Relaxed crystal structures

Ca2Zn15Ge2 (R-3m), relaxed in r2SCAN:
{"group": "R-3m", "cell": {"a": 9.139, "c": 12.743}, "sites": [["Ca", "6c", 0, 0, 0.3358], ["Ge", "6c", 0, 0, 0.0995], ["Zn", "9d", 0.5, 0, 0.5], ["Zn", "18f", 0.3181, 0, 0], ["Zn", "18h", 0.4963, 0.5037, 0.1604]]}

CaCo3Ge2 (P6/mmm), relaxed in r2SCAN:
{"group": "P6/mmm", "cell": {"a": 5.3, "c": 3.571}, "sites": [["Ca", "1a", 0, 0, 0], ["Ge", "2c", "1/3", "2/3", 0], ["Co", "3g", 0.5, 0, 0.5]]}

CaPd5Ge3 (Cmcm), relaxed in r2SCAN:
{"group": "Cmcm", "cell": {"a": 3.901, "b": 13.002, "c": 12.777}, "sites": [["Ca", "4c", 0, 0.1441, 0.25], ["Pd", "4a", 0, 0, 0], ["Pd", "8f", 0, 0.4492, 0.1443], ["Pd", "8f", 0, 0.7993, 0.0719], ["Ge", "4c", 0, 0.8845, 0.25], ["Ge", "8f", 0, 0.6187, 0.0426]]}

CaRh5Ge3 (Cmcm), relaxed in r2SCAN:
{"group": "Cmcm", "cell": {"a": 3.962, "b": 12.76, "c": 12.121}, "sites": [["Ca", "4c", 0, 0.1676, 0.25], ["Rh", "4a", 0, 0, 0], ["Rh", "8f", 0, 0.4473, 0.1428], ["Rh", "8f", 0, 0.8016, 0.0675], ["Ge", "4c", 0, 0.8829, 0.25], ["Ge", "8f", 0, 0.6183, 0.0488]]}

CaNi3Ge2 (P6/mmm), relaxed in r2SCAN:
{"group": "P6/mmm", "cell": {"a": 5.297, "c": 3.669}, "sites": [["Ca", "1a", 0, 0, 0], ["Ge", "2c", "1/3", "2/3", 0], ["Ni", "3g", 0.5, 0, 0.5]]}
